Relaxed crystal structures

Th2Fe8Co9 (R-3m), relaxed in r2SCAN:
{"group": "R-3m", "cell": {"a": 8.521, "c": 12.229}, "sites": [["Th", "6c", 0, 0, 0.3451], ["Fe", "6c", 0, 0, 0.0968], ["Co", "9d", 0.5, 0, 0.5], ["Fe", "18f", 0.2911, 0, 0], ["Co", "18h", 0.503, 0.497, 0.1612]]}

Co2Ni (R-3m), relaxed in r2SCAN:
{"group": "R-3m", "cell": {"a": 2.469, "c": 18.105}, "sites": [["Ni", "3a", 0, 0, 0], ["Co", "6c", 0, 0, 0.2208]]}

FeCo7 (R-3m), relaxed in r2SCAN:
{"group": "R-3m", "cell": {"a": 4.957, "c": 24.443}, "sites": [["Fe", "6c", 0, 0, 0.293], ["Co", "18h", 0.5013, 0.4987, 0.2906], ["Co", "6c", 0, 0, 0.1234], ["Co", "18h", 0.4993, 0.5007, 0.1259]]}

MnCo7 (R-3m), relaxed in r2SCAN:
{"group": "R-3m", "cell": {"a": 4.975, "c": 24.82}, "sites": [["Mn", "6c", 0, 0, 0.2929], ["Co", "18h", 0.5015, 0.4985, 0.2899], ["Co", "6c", 0, 0, 0.1218], ["Co", "18h", 0.4998, 0.5002, 0.1273]]}

Co9Ni (R-3m), relaxed in r2SCAN:
{"group": "R-3m", "cell": {"a": 4.952, "c": 30.242}, "sites": [["Ni", "6c", 0, 0, 0.3996], ["Co", "18h", 0.5, 0.5, 0.3999], ["Co", "6c", 0, 0, 0.1341], ["Co", "18h", 0.4997, 0.5003, 0.1331], ["Co", "3a", 0, 0, 0], ["Co", "9e", 0.5, 0, 0]]}

Fe5Co4Sn (R-3m), relaxed in r2SCAN:
{"group": "R-3m", "cell": {"a": 4.095, "c": 25.678}, "sites": [["Sn", "3a", 0, 0, 0], ["Fe", "6c", 0, 0, 0.1047], ["Co", "6c", 0, 0, 0.1983], ["Fe", "6c", 0, 0, 0.291], ["Co", "6c", 0, 0, 0.4033], ["Fe", "3b", 0, 0, 0.5]]}

Co9Ni (R-3m), relaxed in r2SCAN:
{"group": "R-3m", "cell": {"a": 2.478, "c": 60.793}, "sites": [["Ni", "3a", 0, 0, 0], ["Co", "6c", 0, 0, 0.0999], ["Co", "6c", 0, 0, 0.2001], ["Co", "6c", 0, 0, 0.3], ["Co", "6c", 0, 0, 0.3998], ["Co", "3b", 0, 0, 0.5]]}

Co9Ni (P-3m1), relaxed in r2SCAN:
{"group": "P-3m1", "cell": {"a": 4.952, "c": 10.09}, "sites": [["Co", "1a", 0, 0, 0], ["Co", "3e", 0.5, 0, 0], ["Co", "2d", "1/3", "2/3", 0.1986], ["Co", "6i", 0.8332, 0.1668, 0.2015], ["Ni", "2d", "1/3", "2/3", 0.6008], ["Co", "6i", 0.8341, 0.1659, 0.5984]]}

Co7Ni (R-3m), relaxed in r2SCAN:
{"group": "R-3m", "cell": {"a": 4.949, "c": 24.162}, "sites": [["Ni", "6c", 0, 0, 0.125], ["Co", "18h", 0.4992, 0.5008, 0.1254], ["Co", "6c", 0, 0, 0.2932], ["Co", "18h", 0.5002, 0.4998, 0.2911]]}

Co7Ni (P4/nmm), relaxed in r2SCAN:
{"group": "P4/nmm", "origin": 2, "cell": {"a": 2.476, "c": 28.12}, "sites": [["Ni", "2c", 0.25, 0.25, 0.0313], ["Co", "2c", 0.25, 0.25, 0.155], ["Co", "2c", 0.25, 0.25, 0.2804], ["Co", "2c", 0.25, 0.25, 0.4059], ["Co", "2c", 0.25, 0.25, 0.5314], ["Co", "2c", 0.25, 0.25, 0.6569], ["Co", "2c", 0.25, 0.25, 0.7824], ["Co", "2c", 0.25, 0.25, 0.9071]]}
